Relaxed crystal structures

Cr3MoS6 (R-3), relaxed in r2SCAN:
{"group": "R-3", "cell": {"a": 5.968, "c": 17.158}, "sites": [["Cr", "3a", 0, 0, 0], ["Mo", "3b", 0, 0, 0.5], ["Cr", "6c", 0, 0, 0.1721], ["S", "18f", -0.0047, 0.3175, 0.086]]}

CrMnAs (P4/nmm), relaxed in r2SCAN:
{"group": "P4/nmm", "origin": 1, "cell": {"a": 3.883, "c": 6.407}, "sites": [["Cr", "2a", 0, 0, 0], ["Mn", "2c", 0, 0.5, 0.3387], ["As", "2c", 0, 0.5, 0.733]]}

CrMnAs (F-43m), relaxed in r2SCAN:
{"group": "F-43m", "cell": {"a": 5.967}, "sites": [["Cr", "4a", 0, 0, 0], ["Mn", "4b", 0.5, 0.5, 0.5], ["As", "4c", 0.25, 0.25, 0.25]]}

CrMnAs (P4/nmm), relaxed in r2SCAN:
{"group": "P4/nmm", "origin": 1, "cell": {"a": 4.238, "c": 5.909}, "sites": [["Cr", "2a", 0, 0, 0], ["Mn", "2b", 0, 0, 0.5], ["As", "2c", 0, 0.5, 0.2552]]}

CrMnSb (P42/mmc), relaxed in r2SCAN:
{"group": "P4_2/mmc", "cell": {"a": 4.467, "c": 6.523}, "sites": [["Cr", "2e", 0, 0, 0.25], ["Mn", "2f", 0.5, 0.5, 0.25], ["Sb", "2c", 0, 0.5, 0]]}

CrMnAs (P4/nmm), relaxed in r2SCAN:
{"group": "P4/nmm", "origin": 1, "cell": {"a": 3.829, "c": 6.384}, "sites": [["Mn", "2a", 0, 0, 0], ["Cr", "2c", 0, 0.5, 0.3173], ["As", "2c", 0, 0.5, 0.7176]]}

CrMn2As2 (C2/m), relaxed in r2SCAN:
{"group": "C2/m", "cell": {"a": 7.684, "b": 3.821, "c": 6.259, "beta": 93.46}, "sites": [["Cr", "2a", 0, 0, 0], ["Mn", "4i", 0.6583, 0, 0.6462], ["As", "4i", 0.6466, 0, 0.2344]]}

CrMnAs (R-3m), relaxed in r2SCAN:
{"group": "R-3m", "cell": {"a": 4.273, "c": 20.171}, "sites": [["Cr", "6c", 0, 0, 0.1201], ["Mn", "6c", 0, 0, 0.3784], ["As", "6c", 0, 0, 0.2502]]}
